Cubic Cr6GaP from first principles

Cr6GaP was derived from Cr6AlP (Pm-3; itself a constructed crystal) by replacing Al by Ga.

Our DFT code relaxed the cell in r2SCAN, with our DFT code's soft PAW datasets, plane waves to 500 eV, Gaussian smearing of 0.1 eV. A copy was also relaxed with the hybrid HSE06 (our DFT code) and PBEsol (our DFT code).

Computing times, on virtual CPUs of a shared AMD EPYC server
Method | k-points | One run
r2SCAN (our DFT code) | 9×9×9 | 28 s on 1 CPU
r2SCAN (VASP) | 9×9×9 | not given
PBEsol (our DFT code) | 9×9×9 | 19 s on 1 CPU
MS1 (VASP) | 9×9×9 | not given
r2SCAN+rVV10 (VASP) | 9×9×9 | not given
HSEsol (our DFT code) | 7×7×7 | 25 s on 4 CPUs
HSE06 (our DFT code) | 7×7×7 | 25 s on 4 CPUs
PBEsol+DMFT (w2dynamics) | 12×12×12 | not given
One run is the wall time to compute the 8-atom cell from scratch, at fixed geometry with those k-points, plus any analysis of its bands, orbitals and charges, which differs between methods. DMFT's k-points and times are for primitive cells, which can have fewer atoms, and one run covers its bands and all the iterations of its loop.

The properties listed below are for a state with no moment on Cr. The formation energy's elemental references include orthorhombic P. HSE06 tends to make a metal's bands too wide and its moments too large, so a GGA is often nearer to measurement. The density of states is a broadened average over interpolated bands, and can be 20% or more from the value at the Fermi level itself.

data_Cr6GaP
_symmetry_space_group_name_H-M 'Pm-3'
_symmetry_Int_Tables_number 200
_cell_length_a 4.49
_cell_length_b 4.49
_cell_length_c 4.49
_cell_angle_alpha 90
_cell_angle_beta 90
_cell_angle_gamma 90
loop_
_atom_site_label
_atom_site_fract_x
_atom_site_fract_y
_atom_site_fract_z
Ga1 0 0 0
P1 0.5 0.5 0.5
Cr1 0 0.5 0.2592

At 0 K, PBEsol finds no imaginary vibration at the zone centre.

Property | Method and value
Formation energy (eV/atom) | r2SCAN gives −0.029, HSE06 gives 0.587, PBEsol gives −0.272
Volume per atom (Å³) | r2SCAN gives 11.32, HSE06 gives 11.09, PBEsol gives 11.18
Bulk modulus (GPa) | r2SCAN gives 256, HSE06 gives 277, PBEsol gives 260
Density of states at E_F (states/eV per atom) | r2SCAN gives 0.63, HSE06 gives 0.47, PBEsol gives 0.65
Shear modulus (GPa) | r2SCAN gives 152, HSE06 gives 157, PBEsol gives 150

It has no band gap in r2SCAN, and the states at the Fermi level are mainly Cr d. It has none in HSEsol or HSE06 either. The machine-learned potential SevenNet-l3i5 disagrees on the shear modulus, giving 70 GPa. Dynamical mean-field theory (PBEsol+DMFT in w2dynamics; U = 4.5 eV and J = 0.7 eV on Cr d; a static U of 2 eV on P p) describes the paramagnet at 600 K. Such results depend on U and J, and some true Mott insulators stay metals. The paramagnet is a Fermi liquid. It has a mass enhancement of 1.3 and no large unscreened d moment.